Relaxed structures: P63/mmc Al5C3N(0001) on Cmcm SnSe(010)

9 cells of Al5C3N(0001) on 5 of SnSe(010), with [1-100] along [101]; the film is strained by +4.3% and +0.3% in the plane and −0.8% along its normal. The learned potential PET-MAD placed the film on the substrate, for up to three pairs of terminations. DFT then relaxed up to 6 Å on each side of the interface, with the rest of the substrate held and the rest of the film rigid, and the same atoms of each slab alone.

The interface (90 Al, 54 C, 18 N, 40 Se and 40 Sn atoms), relaxed in r2SCAN+rVV10:
242
Lattice="4.2284 4.2553 0 -12.6852 8.5105 0 0 0 56" pbc="T T F"
Sn -3.308 4.089 6.907
Sn 0.921 4.089 6.907
Sn -11.764 8.344 6.907
Sn -7.536 8.344 6.907
Sn -3.308 8.344 6.907
Se -1.036 2.057 7.153
Se -5.265 6.312 7.153
Se -1.036 6.312 7.153
Se -9.493 10.567 7.153
Se -5.265 10.567 7.153
Se -3.156 4.179 9.608
Se 1.073 4.179 9.608
Se -11.612 8.434 9.608
Se -7.384 8.434 9.608
Se -3.156 8.434 9.608
Sn -1.209 1.939 9.856
Sn -5.438 6.195 9.856
Sn -1.209 6.195 9.856
Sn -9.666 10.45 9.856
Sn -5.438 10.45 9.856
Sn -3.171 2.128 12.844
Sn 1.057 2.128 12.844
Sn -7.4 6.383 12.844
Sn -3.171 6.383 12.844
Sn -7.4 10.638 12.844
Se -5.286 4.255 13.091
Se -1.057 4.255 13.091
Se 3.171 4.255 13.091
Se -9.514 8.511 13.091
Se -5.286 8.511 13.091
Se -3.171 2.128 15.55
Se 1.057 2.128 15.55
Se -7.4 6.383 15.55
Se -3.171 6.383 15.55
Se -7.4 10.638 15.55
Sn -5.286 4.255 15.796
Sn -1.057 4.255 15.796
Sn 3.171 4.255 15.796
Sn -9.514 8.511 15.796
Sn -5.286 8.511 15.796
Sn -3.171 4.255 18.713
Sn 1.057 4.255 18.713
Sn -11.628 8.511 18.713
Sn -7.4 8.511 18.713
Sn -3.171 8.511 18.713
Se -1.057 2.128 18.959
Se -9.514 6.383 18.959
Se -5.285 6.383 18.959
Se -1.057 6.383 18.959
Se -9.514 10.638 18.959
Se -3.171 4.255 21.419
Se 1.057 4.255 21.419
Se -11.628 8.511 21.419
Se -7.4 8.511 21.419
Se -3.171 8.511 21.419
Sn -1.057 2.128 21.665
Sn -9.514 6.383 21.665
Sn -5.285 6.383 21.665
Sn -1.057 6.383 21.665
Sn -9.514 10.638 21.665
Sn 1.2 2.485 24.61
Sn -3.078 2.55 24.626
Sn -3.009 6.749 24.647
Sn -7.3 6.767 24.568
Sn -7.278 11.047 24.629
Se -5.203 4.405 24.812
Se -9.432 8.655 24.79
Se -0.961 4.392 24.857
Se 3.257 4.394 24.864
Se -5.199 8.631 24.876
Se 1.2 2.231 27.331
Se -7.319 6.543 27.27
Se -3.127 2.334 27.376
Se -3.036 6.481 27.424
Se -7.331 10.8 27.42
Sn -5.092 4.571 27.575
Sn -0.871 4.638 27.589
Sn 3.406 4.625 27.564
Sn -9.338 8.819 27.57
Sn -5.089 8.936 27.555
Al -2.683 6.319 30.349
Al -7.357 11.026 30.33
Al -3.587 2.968 30.392
Al -10.68 10.101 30.441
Al -0.322 3.923 30.459
Al 2.961 4.873 30.473
Al -5.973 5.355 30.478
Al -8.298 7.7 30.461
Al -5.024 8.65 30.459
C -4.051 4.885 30.624
C -0.78 5.848 30.628
C -12.038 8.671 30.647
C -8.762 9.626 30.621
C -1.7 2.523 30.69
C 1.573 3.485 30.701
C -6.406 7.255 30.703
C -3.121 8.208 30.678
C -5.468 10.567 30.656
Al -1.729 2.518 32.616
Al 1.559 3.467 32.625
Al -4.059 4.876 32.576
Al -0.801 5.838 32.575
Al -6.422 7.249 32.627
Al -3.137 8.178 32.607
Al -12.055 8.645 32.587
Al -8.769 9.623 32.577
Al -5.501 10.556 32.592
C -3.583 3.014 33.587
C -0.294 3.967 33.599
C 3.005 4.901 33.602
C -5.919 5.372 33.594
C -2.641 6.317 33.589
C -8.281 7.748 33.59
C -4.988 8.689 33.603
C -10.623 10.101 33.589
C -7.342 11.046 33.588
Al 0.202 2.074 34.581
Al -2.136 4.465 34.582
Al 1.132 5.4 34.582
Al -7.792 5.862 34.58
Al -4.49 6.805 34.583
Al -1.191 7.771 34.58
Al -10.118 8.247 34.58
Al -6.845 9.187 34.583
Al -9.183 11.546 34.583
C 0.193 2.079 36.496
C -2.156 4.443 36.496
C 1.133 5.388 36.496
C -7.794 5.861 36.496
C -4.505 6.807 36.496
C -1.217 7.753 36.496
C -10.143 8.225 36.496
C -6.854 9.171 36.496
C -9.204 11.535 36.496
Al -3.542 3.041 36.773
Al -0.253 3.987 36.773
Al 3.035 4.933 36.773
Al -5.891 5.405 36.773
Al -2.602 6.351 36.773
Al -8.24 7.769 36.773
Al -4.952 8.715 36.773
Al -10.589 10.133 36.773
Al -7.301 11.079 36.773
Al 0.196 2.082 38.739
N -3.541 3.043 38.74
N -0.252 3.989 38.74
Al -2.153 4.446 38.739
N 3.036 4.934 38.74
N -5.89 5.407 38.74
Al 1.136 5.392 38.739
Al -7.791 5.864 38.739
N -2.602 6.353 38.74
Al -4.502 6.81 38.739
N -8.239 7.771 38.74
Al -1.214 7.756 38.739
Al -10.14 8.229 38.739
N -4.951 8.717 38.74
Al -6.851 9.174 38.739
N -10.589 10.135 38.74
N -7.3 11.081 38.74
Al -9.2 11.538 38.739
Al -3.541 3.042 40.705
Al -0.252 3.988 40.705
Al 3.036 4.933 40.705
Al -5.89 5.406 40.705
Al -2.602 6.352 40.705
Al -8.239 7.77 40.705
Al -4.951 8.716 40.705
Al -10.589 10.134 40.705
Al -7.3 11.08 40.705
C 0.193 2.079 40.983
C -2.156 4.443 40.983
C 1.133 5.389 40.983
C -7.794 5.862 40.983
C -4.505 6.807 40.983
C -1.216 7.753 40.983
C -10.143 8.226 40.983
C -6.854 9.171 40.983
C -9.203 11.535 40.983
Al 0.211 2.095 42.9
Al -2.139 4.459 42.9
Al 1.15 5.404 42.9
Al -7.776 5.877 42.9
Al -4.488 6.823 42.9
Al -1.199 7.768 42.9
Al -10.125 8.241 42.9
Al -6.837 9.187 42.9
Al -9.186 11.551 42.9
C -3.567 3.024 43.887
C -0.278 3.969 43.887
C 3.011 4.915 43.887
C -5.916 5.388 43.887
C -2.627 6.333 43.887
C -8.265 7.752 43.887
C -4.976 8.697 43.887
C -10.614 10.116 43.887
C -7.325 11.061 43.887
Al -1.713 2.529 44.871
Al 1.576 3.475 44.871
Al -4.062 4.894 44.871
Al -0.773 5.839 44.871
Al -6.411 7.258 44.871
Al -3.122 8.203 44.871
Al -12.049 8.676 44.871
Al -8.76 9.621 44.871
Al -5.472 10.567 44.871
C -1.702 2.535 46.785
C 1.587 3.481 46.785
C -4.051 4.899 46.785
C -0.762 5.845 46.785
C -6.4 7.263 46.785
C -3.111 8.209 46.785
C -12.038 8.681 46.785
C -8.749 9.627 46.785
C -5.46 10.573 46.785
Al -3.606 2.989 47.092
Al -0.317 3.935 47.092
Al 2.972 4.881 47.092
Al -5.955 5.354 47.092
Al -2.666 6.299 47.092
Al -8.304 7.718 47.092
Al -5.015 8.663 47.092
Al -10.653 10.082 47.092
Al -7.364 11.027 47.092
Al -1.71 2.529 48.957
Al 1.578 3.474 48.957
Al -4.06 4.893 48.957
Al -0.771 5.838 48.957
Al -6.409 7.257 48.957
Al -3.12 8.202 48.957
Al -12.046 8.675 48.957
Al -8.758 9.621 48.957
Al -5.469 10.566 48.957
N -3.605 2.99 49.097
N -0.316 3.935 49.097
N 2.972 4.881 49.097
N -5.954 5.354 49.097
N -2.665 6.299 49.097
N -8.303 7.718 49.097
N -5.014 8.663 49.097
N -10.652 10.082 49.097
N -7.364 11.027 49.097

The strained slab of P63/mmc Al5C3N(0001) alone (90 Al, 54 C and 18 N atoms), relaxed in r2SCAN+rVV10:
162
Lattice="4.2284 4.2553 0 -12.6852 8.5105 0 0 0 32" pbc="T T F"
Al -3.607 2.992 6.681
Al -0.319 3.938 6.681
Al 2.97 4.883 6.681
Al -5.957 5.356 6.681
Al -2.668 6.301 6.681
Al -8.305 7.72 6.681
Al -5.017 8.666 6.681
Al -10.655 10.085 6.681
Al -7.366 11.03 6.681
C -1.707 2.534 6.881
C 1.582 3.48 6.881
C -4.056 4.898 6.881
C -0.767 5.844 6.881
C -6.405 7.263 6.881
C -3.116 8.207 6.881
C -12.043 8.681 6.881
C -8.755 9.626 6.881
C -5.466 10.572 6.881
Al -1.724 2.522 8.819
Al 1.565 3.467 8.819
Al -4.073 4.885 8.819
Al -0.784 5.831 8.819
Al -6.422 7.249 8.819
Al -3.133 8.195 8.819
Al -12.06 8.668 8.819
Al -8.771 9.613 8.819
Al -5.483 10.559 8.819
C -3.577 3.016 9.816
C -0.288 3.962 9.816
C 3.001 4.907 9.816
C -5.926 5.38 9.816
C -2.637 6.326 9.816
C -8.275 7.744 9.816
C -4.986 8.69 9.816
C -10.624 10.108 9.816
C -7.335 11.054 9.816
Al 0.21 2.093 10.803
Al -2.139 4.457 10.803
Al 1.149 5.403 10.803
Al -7.777 5.876 10.803
Al -4.489 6.821 10.803
Al -1.2 7.767 10.803
Al -10.126 8.24 10.803
Al -6.838 9.185 10.803
Al -9.187 11.55 10.803
C 0.197 2.083 12.717
C -2.152 4.447 12.717
C 1.137 5.393 12.717
C -7.79 5.866 12.717
C -4.501 6.811 12.717
C -1.212 7.757 12.717
C -10.139 8.23 12.717
C -6.85 9.175 12.717
C -9.199 11.54 12.717
Al -3.538 3.046 12.995
Al -0.249 3.992 12.995
Al 3.04 4.937 12.995
Al -5.887 5.41 12.995
Al -2.598 6.356 12.995
Al -8.236 7.774 12.995
Al -4.947 8.72 12.995
Al -10.585 10.138 12.995
Al -7.296 11.084 12.995
Al 0.2 2.087 14.96
N -3.537 3.048 14.961
N -0.248 3.993 14.961
Al -2.149 4.451 14.96
N 3.041 4.939 14.961
N -5.886 5.412 14.961
Al 1.14 5.396 14.96
Al -7.787 5.869 14.96
N -2.597 6.357 14.961
Al -4.498 6.815 14.96
N -8.235 7.776 14.961
Al -1.209 7.76 14.96
Al -10.136 8.233 14.96
N -4.947 8.721 14.961
Al -6.847 9.179 14.96
N -10.584 10.14 14.961
N -7.296 11.085 14.961
Al -9.196 11.543 14.96
Al -3.537 3.047 16.926
Al -0.248 3.992 16.926
Al 3.041 4.938 16.926
Al -5.886 5.411 16.926
Al -2.597 6.356 16.926
Al -8.235 7.775 16.926
Al -4.946 8.72 16.926
Al -10.584 10.139 16.926
Al -7.295 11.084 16.926
C 0.198 2.084 17.205
C -2.152 4.448 17.205
C 1.137 5.394 17.205
C -7.789 5.866 17.205
C -4.501 6.812 17.205
C -1.212 7.758 17.205
C -10.139 8.23 17.205
C -6.85 9.176 17.205
C -9.199 11.54 17.205
Al 0.215 2.099 19.121
Al -2.134 4.463 19.121
Al 1.155 5.409 19.121
Al -7.772 5.882 19.121
Al -4.483 6.827 19.121
Al -1.195 7.773 19.121
Al -10.121 8.246 19.121
Al -6.832 9.191 19.121
Al -9.182 11.555 19.121
C -3.563 3.028 20.108
C -0.274 3.974 20.108
C 3.015 4.92 20.108
C -5.912 5.392 20.108
C -2.623 6.338 20.108
C -8.261 7.756 20.108
C -4.972 8.702 20.108
C -10.61 10.12 20.108
C -7.321 11.066 20.108
Al -1.709 2.534 21.093
Al 1.58 3.48 21.093
Al -4.058 4.898 21.093
Al -0.769 5.844 21.093
Al -6.407 7.262 21.093
Al -3.118 8.208 21.093
Al -12.045 8.681 21.093
Al -8.756 9.626 21.093
Al -5.467 10.572 21.093
C -1.697 2.54 23.006
C 1.591 3.485 23.006
C -4.046 4.904 23.006
C -0.758 5.849 23.006
C -6.396 7.268 23.006
C -3.107 8.213 23.006
C -12.033 8.686 23.006
C -8.745 9.632 23.006
C -5.456 10.577 23.006
Al -3.602 2.994 23.314
Al -0.313 3.94 23.314
Al 2.976 4.885 23.314
Al -5.951 5.358 23.314
Al -2.662 6.304 23.314
Al -8.3 7.722 23.314
Al -5.011 8.668 23.314
Al -10.649 10.086 23.314
Al -7.36 11.032 23.314
Al -1.706 2.533 25.178
Al 1.583 3.479 25.178
Al -4.055 4.897 25.178
Al -0.767 5.843 25.178
Al -6.404 7.261 25.178
Al -3.116 8.207 25.178
Al -12.042 8.68 25.178
Al -8.754 9.625 25.178
Al -5.465 10.571 25.178
N -3.601 2.994 25.319
N -0.312 3.94 25.319
N 2.977 4.885 25.319
N -5.95 5.358 25.319
N -2.661 6.304 25.319
N -8.299 7.722 25.319
N -5.01 8.668 25.319
N -10.648 10.086 25.319
N -7.359 11.032 25.319

The interface (90 Al, 54 C, 18 N, 40 Se and 40 Sn atoms), relaxed in r2SCAN+rVV10:
242
Lattice="4.2284 4.2553 0 -12.6852 8.5105 0 0 0 56" pbc="T T F"
Sn -3.308 4.089 6.865
Sn 0.921 4.089 6.865
Sn -11.764 8.344 6.865
Sn -7.536 8.344 6.865
Sn -3.308 8.344 6.865
Se -1.036 2.057 7.111
Se -5.265 6.312 7.111
Se -1.036 6.312 7.111
Se -9.493 10.567 7.111
Se -5.265 10.567 7.111
Se -3.156 4.179 9.566
Se 1.073 4.179 9.566
Se -11.612 8.434 9.566
Se -7.384 8.434 9.566
Se -3.156 8.434 9.566
Sn -1.209 1.939 9.814
Sn -5.438 6.195 9.814
Sn -1.209 6.195 9.814
Sn -9.666 10.45 9.814
Sn -5.438 10.45 9.814
Sn -3.171 2.128 12.802
Sn 1.057 2.128 12.802
Sn -7.4 6.383 12.802
Sn -3.171 6.383 12.802
Sn -7.4 10.638 12.802
Se -5.286 4.255 13.048
Se -1.057 4.255 13.048
Se 3.171 4.255 13.048
Se -9.514 8.511 13.048
Se -5.286 8.511 13.048
Se -3.171 2.128 15.508
Se 1.057 2.128 15.508
Se -7.4 6.383 15.508
Se -3.171 6.383 15.508
Se -7.4 10.638 15.508
Sn -5.286 4.255 15.754
Sn -1.057 4.255 15.754
Sn 3.171 4.255 15.754
Sn -9.514 8.511 15.754
Sn -5.286 8.511 15.754
Sn -3.171 4.255 18.671
Sn 1.057 4.255 18.671
Sn -11.628 8.511 18.671
Sn -7.4 8.511 18.671
Sn -3.171 8.511 18.671
Se -1.057 2.128 18.917
Se -9.514 6.383 18.917
Se -5.285 6.383 18.917
Se -1.057 6.383 18.917
Se -9.514 10.638 18.917
Se -3.171 4.255 21.377
Se 1.057 4.255 21.377
Se -11.628 8.511 21.377
Se -7.4 8.511 21.377
Se -3.171 8.511 21.377
Sn -1.057 2.128 21.623
Sn -9.514 6.383 21.623
Sn -5.285 6.383 21.623
Sn -1.057 6.383 21.623
Sn -9.514 10.638 21.623
Sn -7.465 10.828 24.548
Sn -3.21 2.324 24.575
Sn 1.077 2.414 24.602
Sn -7.381 6.645 24.61
Sn -3.268 6.55 24.561
Se -5.184 4.331 24.825
Se 3.232 4.31 24.77
Se -0.924 4.388 24.833
Se -5.239 8.554 24.766
Se -9.367 8.639 24.86
Se -3.006 2.245 27.293
Se 1.097 2.178 27.338
Se -7.335 6.382 27.345
Se -3.105 6.495 27.278
Se -7.245 10.792 27.253
Sn -5.381 4.356 27.523
Sn -1.18 4.406 27.523
Sn 3.194 4.467 27.488
Sn -9.636 8.648 27.544
Sn -5.285 8.709 27.478
N -0.313 1.3 30.524
N -2.656 3.669 30.535
N 0.649 4.604 30.534
N -5.009 6.034 30.528
N -1.712 6.967 30.536
N -10.645 7.443 30.541
N -7.344 8.394 30.536
N -4.063 9.329 30.527
N -9.698 10.756 30.533
Al 1.093 2.701 30.616
Al -4.553 4.126 30.639
Al -6.905 6.494 30.617
Al -9.24 8.853 30.631
Al -2.213 1.765 30.657
Al -1.252 5.067 30.651
Al -3.61 7.421 30.654
Al -5.966 9.797 30.675
Al -8.313 12.154 30.665
Al -0.306 1.304 32.522
Al -2.656 3.67 32.526
Al 0.64 4.6 32.523
Al -5.012 6.028 32.52
Al -1.71 6.972 32.525
Al -10.637 7.452 32.53
Al -7.354 8.386 32.525
Al -4.058 9.335 32.523
Al -9.705 10.751 32.522
C -2.211 1.758 32.822
C 1.08 2.695 32.822
C -4.559 4.122 32.822
C -1.263 5.063 32.823
C -6.911 6.481 32.823
C -3.618 7.424 32.821
C -9.253 8.848 32.824
C -5.965 9.793 32.823
C -8.318 12.158 32.822
Al -2.194 1.768 34.733
Al 1.095 2.709 34.733
Al -4.543 4.133 34.733
Al -1.25 5.076 34.734
Al -6.893 6.494 34.734
Al -3.603 7.438 34.733
Al -9.238 8.86 34.734
Al -5.951 9.804 34.734
Al -8.302 12.169 34.733
C -0.345 1.267 35.727
C -2.694 3.631 35.727
C 0.595 4.577 35.727
C -5.043 5.995 35.727
C -1.755 6.941 35.727
C -10.681 7.414 35.727
C -7.393 8.36 35.727
C -4.104 9.305 35.727
C -9.742 10.724 35.727
Al -0.834 3.143 36.713
Al 2.455 4.088 36.713
Al -6.472 4.561 36.713
Al -3.183 5.507 36.713
Al 0.106 6.452 36.713
Al -8.821 6.925 36.713
Al -5.532 7.871 36.713
Al -11.17 9.289 36.713
Al -7.881 10.235 36.713
C -0.818 3.158 38.629
C 2.471 4.104 38.629
C -6.455 4.577 38.629
C -3.167 5.522 38.629
C 0.122 6.468 38.629
C -8.805 6.941 38.629
C -5.516 7.886 38.629
C -11.154 9.305 38.629
C -7.865 10.25 38.629
Al -0.371 1.25 38.907
Al -2.72 3.614 38.907
Al 0.568 4.559 38.907
Al -5.069 5.978 38.907
Al -1.781 6.923 38.907
Al -10.707 7.396 38.907
Al -7.419 8.342 38.907
Al -4.13 9.287 38.907
Al -9.768 10.706 38.907
N -0.372 1.248 40.873
Al -0.821 3.155 40.873
N -2.721 3.612 40.873
Al 2.468 4.1 40.873
Al -6.459 4.573 40.873
N 0.567 4.558 40.873
Al -3.17 5.519 40.873
N -5.071 5.976 40.873
Al 0.119 6.464 40.873
Al -8.808 6.937 40.873
N -1.782 6.922 40.873
N -10.709 7.395 40.873
Al -5.519 7.883 40.873
N -7.42 8.34 40.873
Al -11.157 9.301 40.873
N -4.131 9.286 40.873
Al -7.868 10.247 40.873
N -9.769 10.704 40.873
Al -0.372 1.249 42.839
Al -2.722 3.613 42.839
Al 0.567 4.558 42.839
Al -5.071 5.977 42.839
Al -1.782 6.922 42.839
Al -10.709 7.395 42.839
Al -7.42 8.341 42.839
Al -4.131 9.286 42.839
Al -9.769 10.705 42.839
C -0.818 3.157 43.117
C 2.47 4.103 43.117
C -6.456 4.576 43.117
C -3.167 5.521 43.117
C 0.121 6.467 43.117
C -8.805 6.94 43.117
C -5.517 7.885 43.117
C -11.155 9.304 43.117
C -7.866 10.249 43.117
Al -0.829 3.143 45.032
Al 2.459 4.088 45.032
Al -6.467 4.561 45.032
Al -3.178 5.507 45.032
Al 0.11 6.452 45.032
Al -8.816 6.925 45.032
Al -5.527 7.871 45.032
Al -11.165 9.289 45.032
Al -7.877 10.235 45.032
C -0.336 1.274 46.008
C -2.686 3.638 46.008
C 0.603 4.583 46.008
C -5.035 6.002 46.008
C -1.746 6.947 46.008
C -10.673 7.42 46.008
C -7.384 8.366 46.008
C -4.095 9.312 46.008
C -9.733 10.73 46.008
Al -2.189 1.767 47.003
Al 1.1 2.712 47.003
Al -4.538 4.131 47.003
Al -1.249 5.077 47.003
Al -6.887 6.495 47.003
Al -3.599 7.441 47.003
Al -9.236 8.859 47.003
Al -5.948 9.805 47.003
Al -8.297 12.168 47.003
C -2.204 1.758 48.945
C 1.085 2.703 48.945
C -4.553 4.122 48.945
C -1.264 5.067 48.945
C -6.902 6.486 48.945
C -3.613 7.431 48.945
C -9.251 8.85 48.945
C -5.962 9.795 48.945
C -8.311 12.159 48.945
Al -0.302 1.302 49.152
Al -2.651 3.666 49.152
Al 0.638 4.611 49.152
Al -5 6.029 49.152
Al -1.711 6.975 49.152
Al -10.638 7.448 49.152
Al -7.349 8.393 49.152
Al -4.06 9.339 49.152
Al -9.698 10.758 49.152

The strained slab of P63/mmc Al5C3N(0001) alone (90 Al, 54 C and 18 N atoms), relaxed in r2SCAN+rVV10:
162
Lattice="4.2284 4.2553 0 -12.6852 8.5105 0 0 0 32" pbc="T T F"
N -0.301 1.305 6.692
N -2.65 3.668 6.692
N 0.638 4.614 6.692
N -4.999 6.033 6.693
N -1.71 6.978 6.692
N -10.637 7.451 6.692
N -7.348 8.396 6.692
N -4.061 9.342 6.693
N -9.697 10.761 6.692
Al -2.198 1.766 6.83
Al 1.091 2.712 6.83
Al -4.547 4.13 6.83
Al -1.258 5.075 6.83
Al -6.896 6.493 6.83
Al -3.606 7.44 6.83
Al -9.245 8.858 6.83
Al -5.957 9.804 6.83
Al -8.305 12.168 6.83
Al -0.302 1.304 8.69
Al -2.651 3.669 8.69
Al 0.638 4.614 8.69
Al -5 6.033 8.69
Al -1.711 6.978 8.69
Al -10.638 7.451 8.69
Al -7.349 8.397 8.69
Al -4.061 9.342 8.69
Al -9.698 10.761 8.69
C -2.206 1.76 8.99
C 1.083 2.706 8.99
C -4.555 4.124 8.99
C -1.266 5.07 8.99
C -6.904 6.488 8.99
C -3.615 7.434 8.99
C -9.253 8.852 8.99
C -5.964 9.798 8.99
C -8.314 12.162 8.99
Al -2.19 1.772 10.902
Al 1.099 2.718 10.902
Al -4.539 4.136 10.902
Al -1.25 5.082 10.902
Al -6.888 6.5 10.902
Al -3.599 7.446 10.901
Al -9.237 8.864 10.902
Al -5.948 9.81 10.902
Al -8.297 12.174 10.902
C -0.341 1.274 11.892
C -2.69 3.639 11.892
C 0.598 4.584 11.892
C -5.039 6.003 11.892
C -1.751 6.948 11.892
C -10.677 7.421 11.892
C -7.389 8.367 11.892
C -4.1 9.312 11.892
C -9.738 10.731 11.892
Al -0.83 3.15 12.878
Al 2.459 4.095 12.878
Al -6.468 4.568 12.878
Al -3.179 5.514 12.878
Al 0.11 6.459 12.878
Al -8.817 6.932 12.878
Al -5.528 7.878 12.878
Al -11.166 9.296 12.878
Al -7.877 10.242 12.878
C -0.813 3.165 14.794
C 2.475 4.111 14.794
C -6.451 4.584 14.794
C -3.163 5.529 14.794
C 0.126 6.475 14.794
C -8.801 6.948 14.794
C -5.512 7.893 14.794
C -11.15 9.312 14.794
C -7.861 10.257 14.794
Al -0.367 1.257 15.072
Al -2.716 3.621 15.072
Al 0.572 4.566 15.072
Al -5.065 5.985 15.072
Al -1.777 6.93 15.072
Al -10.703 7.403 15.072
Al -7.415 8.349 15.072
Al -4.126 9.294 15.072
Al -9.764 10.713 15.072
N -0.368 1.255 17.038
Al -0.817 3.162 17.038
N -2.717 3.619 17.038
Al 2.472 4.107 17.038
Al -6.455 4.58 17.038
N 0.571 4.565 17.038
Al -3.166 5.526 17.038
N -5.067 5.983 17.038
Al 0.123 6.471 17.038
Al -8.804 6.944 17.038
N -1.778 6.929 17.038
N -10.704 7.402 17.038
Al -5.515 7.89 17.038
N -7.416 8.347 17.038
Al -11.153 9.308 17.038
N -4.127 9.293 17.038
Al -7.864 10.254 17.038
N -9.765 10.711 17.038
Al -0.368 1.256 19.004
Al -2.718 3.62 19.004
Al 0.571 4.565 19.004
Al -5.067 5.984 19.004
Al -1.778 6.929 19.004
Al -10.705 7.402 19.004
Al -7.416 8.348 19.004
Al -4.127 9.293 19.004
Al -9.765 10.712 19.004
C -0.814 3.164 19.282
C 2.474 4.11 19.282
C -6.452 4.583 19.282
C -3.163 5.528 19.282
C 0.125 6.474 19.282
C -8.801 6.947 19.282
C -5.513 7.892 19.282
C -11.151 9.311 19.282
C -7.862 10.256 19.282
Al -0.825 3.15 21.197
Al 2.463 4.095 21.197
Al -6.463 4.568 21.197
Al -3.174 5.514 21.197
Al 0.114 6.46 21.197
Al -8.812 6.932 21.197
Al -5.524 7.878 21.197
Al -11.161 9.296 21.197
Al -7.873 10.242 21.197
C -0.333 1.281 22.173
C -2.682 3.645 22.173
C 0.607 4.59 22.173
C -5.031 6.009 22.173
C -1.742 6.955 22.173
C -10.669 7.427 22.173
C -7.38 8.373 22.173
C -4.091 9.319 22.173
C -9.729 10.737 22.173
Al -2.185 1.774 23.168
Al 1.104 2.719 23.168
Al -4.534 4.138 23.168
Al -1.245 5.083 23.168
Al -6.883 6.502 23.168
Al -3.595 7.447 23.168
Al -9.232 8.866 23.168
Al -5.944 9.812 23.168
Al -8.293 12.175 23.168
C -2.2 1.765 25.11
C 1.089 2.71 25.11
C -4.549 4.129 25.11
C -1.26 5.074 25.11
C -6.898 6.493 25.11
C -3.609 7.438 25.11
C -9.247 8.857 25.11
C -5.958 9.802 25.11
C -8.307 12.166 25.11
Al -0.298 1.308 25.317
Al -2.647 3.672 25.317
Al 0.642 4.618 25.317
Al -4.996 6.037 25.317
Al -1.707 6.982 25.317
Al -10.634 7.455 25.317
Al -7.345 8.4 25.317
Al -4.056 9.346 25.317
Al -9.694 10.765 25.317
